Relaxed surfaces of BiTi6S13Cl (R-3)

Miller indices refer to the conventional cell with roughly a = 9.2 Å, c = 36.6 Å. A slab's termination, or an adsorbate's site, needn't be the most stable one. Unless it was free, the lattice is the bulk crystal's, which may come from another functional.

A (0001) slab (2 Bi, 2 Cl, 26 S and 12 Ti atoms), relaxed in r2SCAN+rVV10 with the first 14 atoms held:
42
Lattice="9.3166 0 0 -4.6583 8.0684 0 0 0 23.8378" pbc="T T F"
S 0 5.379 10.145
S 3.945 0.768 10.183
S 0.739 2.174 10.243
S 6.679 3.032 10.183
S 3.351 4.268 10.183
S -3.145 6.342 10.243
S 2.406 7.621 10.243
S 3.974 0.51 13.578
S 6.888 3.186 13.578
S 3.114 4.372 13.578
S 0.706 1.884 13.669
Cl 0 5.379 13.657
S -3.38 6.515 13.669
S 2.674 7.738 13.669
S 2.241 0.446 7.35
S 7.81 1.718 7.35
S 4.658 2.689 7.441
S 1.313 3.804 7.403
S -2.02 5.029 7.403
S 3.924 5.905 7.35
S 0.708 7.303 7.403
Ti -0.618 3.507 8.732
Ti 1.93 5.78 8.732
Ti -1.313 6.85 8.732
Bi 0 0 8.797
Ti 5.975 1.221 8.837
Ti 2.728 2.283 8.837
Ti 5.272 4.564 8.837
Ti 2.115 0.298 14.932
Ti 8.001 1.683 14.932
Ti 3.859 6.087 14.932
Bi 4.658 2.689 15.035
Ti 1.321 3.699 15.123
Ti -2.116 5.075 15.123
Ti 0.794 7.363 15.123
Cl 0 0 16.418
S -0.707 3.496 16.403
S 1.984 5.708 16.403
S -1.277 6.933 16.403
S 6.198 1.01 16.496
S 2.434 2.196 16.496
S 5.343 4.862 16.496
